Relaxed structures from a DFT study of the Ga vacancy at the As core of the 30° Shockley partial in GaAs (F-43m)

They can include metastable forms and reference structures, such as a clean host or a free molecule. Learned potentials proposed many of the starting structures, and made any amorphous part.

The defect in the dipole's cell (As288Ga287, charge -1), relaxed in r2SCAN:
575
Lattice="21.4436 -19.6645 0.9696 20.3312 19.6645 -0.8532 0 0 16.0337" pbc="T T T"
As 12.497 9.415 -0.376
Ga 28.711 10.205 -0.277
As 17.161 6.111 -0.206
As 24.136 6.114 -0.157
Ga 19.486 6.923 -0.164
Ga 26.443 6.926 -0.205
As 19.48 9.383 -0.17
As 26.414 9.375 -0.203
Ga 14.829 10.218 -0.246
Ga 21.799 10.201 -0.158
As 14.862 12.681 -0.212
As 21.814 12.66 -0.119
Ga 17.194 13.49 -0.134
Ga 24.127 13.481 -0.141
As 24.168 15.938 -0.06
As 17.266 15.946 -0.045
Ga 19.6 16.779 -0.015
As 12.611 -0.554 0.132
Ga 26.854 -2.856 0.227
Ga 12.938 -2.975 0.331
As 31.646 -3.578 0.388
Ga 10.719 -6.361 0.498
Ga 31.626 -6.06 0.486
As 10.732 -3.972 0.54
As 8.379 -7.032 0.618
Ga 6.139 -2.891 0.746
As 6.252 -0.418 0.847
Ga 34.006 -2.804 0.858
Ga 3.98 0.446 0.95
As 41.246 -0.422 1.102
Ga 38.952 0.412 1.163
As 4.247 2.888 1.202
As 34.171 -0.364 1.282
Ga 6.612 3.684 1.264
As 6.65 6.144 1.361
Ga 34.491 3.744 1.508
As 34.526 6.185 1.541
Ga 8.998 6.928 1.531
Ga 11.332 10.258 1.602
As 11.398 2.78 1.652
As 32.189 2.992 1.676
As 13.672 6.118 1.696
Ga 29.902 6.986 1.677
As 29.885 9.422 1.704
Ga 13.702 3.65 1.77
Ga 27.667 3.673 1.846
As 20.655 6.109 1.849
As 27.612 6.128 1.791
Ga 15.996 6.934 1.787
Ga 22.971 6.922 1.847
As 15.996 9.396 1.773
As 22.949 9.377 1.843
Ga 18.321 10.208 1.832
Ga 25.26 10.188 1.811
As 25.256 12.639 1.849
As 30.041 -0.405 1.948
As 18.38 2.847 1.876
As 25.367 2.852 1.901
Ga 20.705 3.653 1.9
As 18.346 12.667 1.872
Ga 20.667 13.487 1.896
As 9.572 -0.687 1.985
As 16.106 -0.425 2.002
As 23.197 -0.423 2.028
Ga 18.46 0.396 1.997
Ga 25.501 0.401 1.997
As 20.728 15.945 1.983
Ga 23.048 16.778 1.97
As 18.741 -16.789 2.21
Ga 21.055 -15.958 2.176
Ga 21.095 -6.139 2.25
As 21.031 -3.686 2.177
Ga 16.374 -2.867 2.197
Ga 23.343 -2.873 2.179
Ga 11.735 0.381 2.198
As 21.114 -13.503 2.25
Ga 16.499 -12.672 2.315
Ga 23.436 -12.685 2.257
As 16.501 -10.223 2.339
As 23.454 -10.228 2.284
Ga 18.81 -9.408 2.29
Ga 25.78 -9.413 2.324
As 18.785 -6.956 2.27
As 25.768 -6.955 2.297
As 14.101 -3.731 2.339
As 28.05 -3.674 2.275
Ga 30.372 -2.817 2.314
Ga 14.147 -6.18 2.367
Ga 28.094 -6.13 2.369
Ga 32.172 0.652 2.375
As 30.453 -10.254 2.47
Ga 11.875 -9.465 2.484
As 11.859 -7.031 2.524
As 32.797 -6.927 2.526
Ga 9.565 -3.083 2.492
Ga 7.227 -6.222 2.639
As 7.245 -3.782 2.708
Ga 35.14 -6.147 2.751
As 35.199 -3.689 2.84
Ga 7.492 0.4 2.823
Ga 37.558 -2.888 2.938
As 2.886 -0.422 2.966
Ga 0.59 0.419 3.029
As 37.803 -0.435 3.149
Ga 35.517 0.367 3.247
As 7.8 2.825 3.268
As 35.621 2.855 3.462
Ga 10.181 3.583 3.588
As 10.163 6.072 3.578
Ga 33.379 6.978 3.57
As 12.494 9.408 3.635
Ga 31.079 3.842 3.691
As 31.046 6.255 3.685
Ga 12.491 6.929 3.678
Ga 28.732 10.212 3.731
As 14.908 2.85 3.82
As 28.833 2.86 3.839
As 17.176 6.122 3.81
As 24.144 6.117 3.849
Ga 19.497 6.932 3.849
Ga 26.453 6.939 3.801
As 19.484 9.389 3.839
As 26.426 9.39 3.804
Ga 14.826 10.219 3.765
As 14.852 12.685 3.8
As 21.89 2.849 3.914
Ga 17.228 3.666 3.876
Ga 24.198 3.663 3.897
Ga 21.801 10.205 3.852
As 21.817 12.663 3.89
Ga 17.185 13.489 3.879
Ga 24.131 13.482 3.871
As 24.186 15.941 3.949
As 19.698 -0.418 4.006
As 26.616 -0.42 4.043
Ga 22.01 0.397 4.005
Ga 28.905 0.381 3.971
As 17.247 15.946 3.975
Ga 19.578 16.777 4
Ga 15.048 0.406 4.069
As 22.2 -16.783 4.172
Ga 17.585 -15.965 4.232
Ga 24.531 -15.955 4.184
As 17.558 -3.688 4.2
As 24.524 -3.69 4.207
Ga 19.857 -2.866 4.166
Ga 26.841 -2.863 4.241
As 17.643 -13.507 4.301
As 24.595 -13.498 4.264
Ga 19.954 -12.685 4.263
Ga 26.929 -12.685 4.324
As 19.966 -10.229 4.29
As 26.955 -10.221 4.343
Ga 22.283 -9.411 4.284
As 22.263 -6.956 4.263
Ga 17.622 -6.141 4.273
Ga 24.584 -6.143 4.285
Ga 12.941 -2.895 4.335
As 12.752 -0.446 4.272
Ga 15.349 -9.421 4.36
Ga 29.291 -9.403 4.447
As 15.325 -6.976 4.354
As 29.3 -6.927 4.398
As 31.663 -3.576 4.393
As 13.05 -10.255 4.455
Ga 10.681 -6.174 4.524
Ga 31.632 -6.06 4.491
As 8.385 -7.007 4.626
As 10.652 -3.707 4.569
Ga 6.174 -2.911 4.755
Ga 34.047 -2.842 4.851
As 6.404 -0.446 4.87
Ga 32.256 0.646 4.861
Ga 4.095 0.418 4.961
As 41.184 -0.423 5.128
Ga 38.89 0.414 5.201
As 4.258 2.876 5.206
As 34.385 -0.429 5.277
Ga 6.61 3.679 5.266
As 6.652 6.142 5.361
Ga 34.512 3.748 5.489
Ga 8.995 6.931 5.546
As 32.227 2.971 5.639
As 34.536 6.187 5.553
Ga 11.33 10.261 5.612
As 11.379 2.787 5.71
As 13.67 6.114 5.716
Ga 29.898 6.999 5.716
As 29.888 9.434 5.727
Ga 13.716 3.645 5.798
Ga 27.658 3.68 5.825
As 27.609 6.135 5.8
Ga 16 6.933 5.801
As 15.995 9.395 5.781
Ga 18.322 10.206 5.841
Ga 25.267 10.194 5.821
As 30.234 -0.348 5.941
As 18.425 2.856 5.896
As 25.359 2.854 5.91
Ga 20.733 3.668 5.914
As 20.672 6.122 5.859
Ga 22.984 6.932 5.854
As 22.957 9.385 5.851
As 25.261 12.644 5.862
As 18.347 12.664 5.879
Ga 20.667 13.485 5.903
As 16.305 -0.425 6.032
As 23.163 -0.422 6.044
Ga 18.585 0.406 6.019
Ga 25.459 0.401 6.027
As 20.727 15.942 5.984
Ga 23.043 16.781 5.969
As 18.726 -16.787 6.221
Ga 21.042 -15.957 6.187
As 21.028 -3.685 6.187
Ga 16.408 -2.875 6.205
Ga 23.338 -2.871 6.188
As 21.107 -13.501 6.259
Ga 16.506 -12.672 6.323
Ga 23.428 -12.677 6.266
As 23.452 -10.219 6.292
Ga 18.812 -9.406 6.3
Ga 25.779 -9.403 6.334
As 18.783 -6.953 6.282
As 25.774 -6.943 6.304
Ga 21.094 -6.138 6.26
As 14.122 -3.719 6.312
As 28.07 -3.651 6.278
Ga 30.399 -2.78 6.311
Ga 11.63 0.394 6.316
As 16.505 -10.224 6.355
Ga 14.165 -6.168 6.364
Ga 28.102 -6.112 6.371
As 30.453 -10.253 6.478
Ga 11.879 -9.457 6.461
As 11.873 -7.021 6.472
As 32.793 -6.925 6.536
Ga 7.234 -6.216 6.655
As 7.235 -3.777 6.747
Ga 9.535 -3.012 6.676
Ga 35.136 -6.144 6.771
As 35.185 -3.684 6.877
As 2.883 -0.417 6.937
Ga 37.54 -2.876 6.96
Ga 0.596 0.422 7.004
Ga 7.369 0.439 6.984
As 37.728 -0.417 7.205
As 9.531 -0.615 7.289
Ga 35.427 0.442 7.336
As 7.77 2.862 7.292
As 35.606 2.899 7.483
As 10.155 6.088 7.592
Ga 33.371 6.99 7.577
As 12.495 9.415 7.642
Ga 10.172 3.601 7.651
Ga 31.08 3.724 7.676
As 31.066 6.177 7.684
Ga 12.487 6.939 7.694
Ga 28.724 10.225 7.743
As 14.94 2.855 7.831
As 28.804 2.885 7.837
As 17.189 6.134 7.82
Ga 26.451 6.936 7.813
As 19.489 9.396 7.849
As 26.426 9.387 7.814
Ga 14.83 10.219 7.775
As 14.861 12.681 7.806
Ga 28.985 0.441 7.905
As 21.901 2.852 7.933
Ga 17.248 3.68 7.881
Ga 24.204 3.67 7.912
As 24.144 6.122 7.861
Ga 19.507 6.941 7.857
Ga 21.805 10.208 7.86
As 21.813 12.664 7.9
Ga 17.195 13.49 7.886
Ga 24.124 13.48 7.879
As 26.679 -0.406 8.02
Ga 15.212 0.412 8.039
Ga 22.016 0.399 8.044
As 17.266 15.947 7.976
As 24.155 15.935 7.958
Ga 19.6 16.78 8.009
As 19.722 -0.415 8.059
As 22.201 -16.781 8.174
Ga 17.586 -15.961 8.249
Ga 24.53 -15.951 8.184
As 17.563 -3.69 8.22
As 24.53 -3.68 8.213
Ga 19.861 -2.866 8.182
Ga 26.851 -2.854 8.242
As 12.971 -0.442 8.189
As 17.643 -13.504 8.314
As 24.592 -13.495 8.265
Ga 19.955 -12.682 8.275
Ga 26.927 -12.688 8.328
As 19.97 -10.226 8.3
As 26.953 -10.222 8.347
Ga 22.286 -9.407 8.295
As 22.268 -6.951 8.271
Ga 17.619 -6.141 8.288
Ga 24.588 -6.135 8.292
Ga 13 -2.902 8.331
Ga 15.339 -9.414 8.369
Ga 29.285 -9.393 8.45
As 15.315 -6.966 8.367
As 29.293 -6.921 8.404
As 31.645 -3.575 8.404
As 13.03 -10.227 8.466
Ga 10.738 -6.297 8.516
Ga 31.625 -6.057 8.5
As 10.77 -3.889 8.543
As 8.4 -7.007 8.633
Ga 6.119 -2.892 8.767
Ga 34.006 -2.803 8.874
As 6.17 -0.42 8.919
Ga 3.933 0.449 9
As 41.248 -0.422 9.133
Ga 38.954 0.411 9.187
As 4.233 2.893 9.218
As 34.171 -0.363 9.297
Ga 6.599 3.694 9.292
As 6.642 6.156 9.375
Ga 34.491 3.743 9.525
Ga 8.984 6.962 9.55
As 34.529 6.184 9.559
Ga 11.33 10.27 9.618
As 11.416 2.807 9.712
As 32.189 2.993 9.692
As 13.683 6.136 9.719
Ga 29.905 6.997 9.695
As 29.892 9.437 9.724
As 9.637 -0.602 9.813
Ga 13.725 3.67 9.797
As 27.617 6.136 9.81
Ga 16.006 6.948 9.808
As 16.002 9.408 9.792
Ga 25.272 10.205 9.828
As 18.419 2.86 9.912
As 25.37 2.857 9.921
Ga 20.727 3.671 9.924
Ga 27.669 3.679 9.865
As 20.673 6.125 9.87
Ga 22.984 6.937 9.866
As 22.962 9.391 9.86
Ga 18.327 10.217 9.851
As 18.351 12.674 9.892
As 25.274 12.656 9.864
Ga 20.672 13.492 9.917
As 30.036 -0.403 9.964
Ga 25.502 0.403 10.018
As 20.736 15.949 10.006
Ga 23.058 16.783 9.995
As 16.284 -0.413 10.091
As 23.2 -0.418 10.056
Ga 18.565 0.41 10.06
As 18.739 -16.789 10.228
Ga 21.05 -15.957 10.194
As 21.033 -3.683 10.201
Ga 16.402 -2.862 10.219
Ga 23.344 -2.869 10.199
Ga 11.85 0.389 10.196
As 21.112 -13.502 10.269
Ga 16.501 -12.671 10.333
Ga 23.434 -12.683 10.277
As 23.452 -10.225 10.302
Ga 18.812 -9.405 10.308
Ga 25.778 -9.409 10.342
As 18.786 -6.953 10.292
As 25.765 -6.951 10.314
Ga 21.096 -6.136 10.269
As 14.119 -3.697 10.347
As 28.046 -3.671 10.29
Ga 30.37 -2.815 10.329
As 16.503 -10.222 10.36
Ga 14.159 -6.143 10.381
Ga 28.092 -6.127 10.383
Ga 32.17 0.652 10.389
As 30.447 -10.23 10.478
Ga 11.876 -9.432 10.501
As 11.866 -6.99 10.542
As 32.796 -6.919 10.54
Ga 9.579 -2.981 10.479
Ga 7.246 -6.193 10.653
As 7.275 -3.751 10.711
Ga 35.141 -6.143 10.768
Ga 7.557 0.442 10.786
As 35.199 -3.686 10.858
Ga 37.558 -2.887 10.957
As 2.886 -0.419 11.023
Ga 0.589 0.422 11.071
As 37.801 -0.434 11.17
Ga 35.515 0.367 11.265
As 7.841 2.863 11.261
As 35.622 2.855 11.48
As 10.157 6.124 11.567
Ga 33.379 6.986 11.583
As 12.497 9.429 11.647
Ga 10.238 3.648 11.688
Ga 31.08 3.844 11.707
As 31.048 6.258 11.701
Ga 12.485 6.955 11.693
Ga 28.74 10.235 11.749
As 14.899 2.846 11.836
As 17.18 6.127 11.826
Ga 26.458 6.95 11.819
As 26.434 9.404 11.821
Ga 14.829 10.23 11.783
As 14.855 12.693 11.817
As 21.898 2.853 11.94
As 28.834 2.862 11.856
Ga 17.208 3.668 11.887
Ga 24.203 3.67 11.92
As 24.151 6.125 11.868
Ga 19.498 6.939 11.865
As 19.491 9.397 11.856
Ga 21.809 10.214 11.868
As 21.833 12.673 11.908
Ga 17.189 13.493 11.898
Ga 24.15 13.497 11.887
Ga 14.959 0.373 12.013
Ga 28.904 0.382 11.99
As 17.25 15.949 11.994
As 24.226 15.959 11.967
Ga 19.582 16.778 12.02
As 19.732 -0.417 12.073
As 26.617 -0.419 12.065
Ga 22.029 0.401 12.051
As 22.197 -16.78 12.191
Ga 24.527 -15.952 12.2
As 17.558 -3.686 12.234
As 24.524 -3.689 12.227
Ga 19.857 -2.868 12.194
Ga 17.585 -15.964 12.251
As 17.643 -13.506 12.32
As 24.595 -13.495 12.283
Ga 19.954 -12.683 12.282
Ga 26.93 -12.681 12.344
As 19.967 -10.227 12.309
Ga 22.284 -9.41 12.303
As 22.263 -6.955 12.282
Ga 17.623 -6.135 12.296
Ga 24.584 -6.143 12.304
Ga 26.842 -2.863 12.261
Ga 12.966 -2.729 12.306
As 26.955 -10.217 12.36
Ga 15.348 -9.408 12.376
As 15.322 -6.962 12.37
As 29.299 -6.921 12.415
As 31.661 -3.574 12.409
As 12.668 -0.311 12.398
As 13.05 -10.245 12.465
Ga 29.289 -9.395 12.465
Ga 10.682 -6.098 12.534
Ga 31.632 -6.057 12.508
As 8.4 -6.979 12.641
As 10.681 -3.618 12.566
Ga 6.226 -2.881 12.769
Ga 34.045 -2.841 12.868
As 6.539 -0.423 12.887
Ga 32.254 0.647 12.875
Ga 4.174 0.421 12.989
As 41.177 -0.422 13.155
Ga 38.884 0.416 13.225
As 4.272 2.881 13.215
As 34.382 -0.428 13.294
Ga 6.623 3.676 13.255
As 6.663 6.143 13.374
Ga 34.512 3.75 13.504
As 11.32 2.57 13.619
As 34.535 6.189 13.566
Ga 9.007 6.944 13.555
Ga 11.332 10.267 13.628
As 32.227 2.971 13.654
Ga 13.547 3.619 13.742
As 13.653 6.102 13.713
Ga 29.898 7 13.731
As 29.887 9.436 13.741
Ga 27.66 3.68 13.842
As 27.61 6.135 13.817
Ga 15.978 6.925 13.807
As 15.993 9.391 13.795
Ga 25.275 10.21 13.837
As 18.402 2.852 13.908
As 25.362 2.853 13.929
Ga 20.717 3.664 13.93
As 20.667 6.12 13.875
Ga 22.982 6.935 13.871
As 22.963 9.392 13.867
Ga 18.319 10.205 13.856
As 18.351 12.664 13.895
As 25.284 12.667 13.878
Ga 20.672 13.487 13.918
As 16.222 -0.428 14.02
As 30.236 -0.349 13.958
Ga 18.524 0.402 14.046
As 20.741 15.945 13.999
Ga 23.062 16.782 13.981
As 23.172 -0.424 14.08
Ga 25.465 0.4 14.055
As 18.726 -16.785 14.241
Ga 21.044 -15.955 14.206
As 21.028 -3.688 14.212
Ga 16.369 -2.873 14.227
Ga 23.338 -2.874 14.211
As 21.109 -13.5 14.278
Ga 16.505 -12.667 14.339
Ga 23.431 -12.677 14.285
As 23.454 -10.22 14.311
Ga 18.811 -9.404 14.319
As 18.782 -6.952 14.304
As 25.776 -6.945 14.323
Ga 21.093 -6.139 14.281
As 14.078 -3.696 14.307
As 28.072 -3.654 14.297
Ga 30.4 -2.781 14.329
As 16.503 -10.219 14.37
Ga 25.782 -9.405 14.353
Ga 14.151 -6.141 14.372
Ga 28.104 -6.115 14.392
As 30.453 -10.242 14.495
Ga 11.875 -9.447 14.467
As 11.863 -7.011 14.472
As 32.794 -6.92 14.554
Ga 7.263 -6.176 14.671
Ga 9.618 -2.918 14.714
Ga 35.136 -6.141 14.788
As 7.299 -3.722 14.77
As 35.184 -3.682 14.893
As 2.911 -0.415 14.939
Ga 37.538 -2.875 14.977
Ga 0.613 0.425 15.016
Ga 7.563 0.476 14.996
As 37.719 -0.416 15.222
As 7.8 2.896 15.29
Ga 35.42 0.444 15.353
As 9.88 -0.556 15.532
As 35.605 2.901 15.5
Ga 10.227 3.59 15.497
As 10.166 6.081 15.598
Ga 33.37 6.989 15.589
Ga 31.082 3.723 15.692
As 31.066 6.175 15.698
Ga 12.486 6.938 15.69
As 14.841 2.858 15.789
Ga 14.961 0.418 15.922
Ga 28.991 0.44 15.924
As 21.888 2.845 15.946
As 28.806 2.884 15.853
Ga 17.185 3.648 15.878
Ga 24.196 3.663 15.927
As 26.688 -0.409 16.041
As 19.683 -0.422 16.072
Ga 21.991 0.395 16.063
As 22.211 -16.78 16.19
Ga 24.545 -15.955 16.197
As 17.542 -3.689 16.236
As 24.534 -3.684 16.232
Ga 19.844 -2.872 16.199
Ga 17.586 -15.959 16.266
As 17.642 -13.502 16.33
As 24.6 -13.499 16.282
Ga 19.954 -12.683 16.292
Ga 26.938 -12.696 16.341
As 19.97 -10.227 16.317
Ga 22.287 -9.409 16.312
As 22.27 -6.954 16.289
Ga 17.609 -6.14 16.307
Ga 24.59 -6.139 16.31
As 26.958 -10.229 16.367
Ga 15.334 -9.411 16.382
As 15.303 -6.961 16.374
As 29.296 -6.927 16.426
As 13.026 -10.229 16.473
Ga 29.29 -9.402 16.473
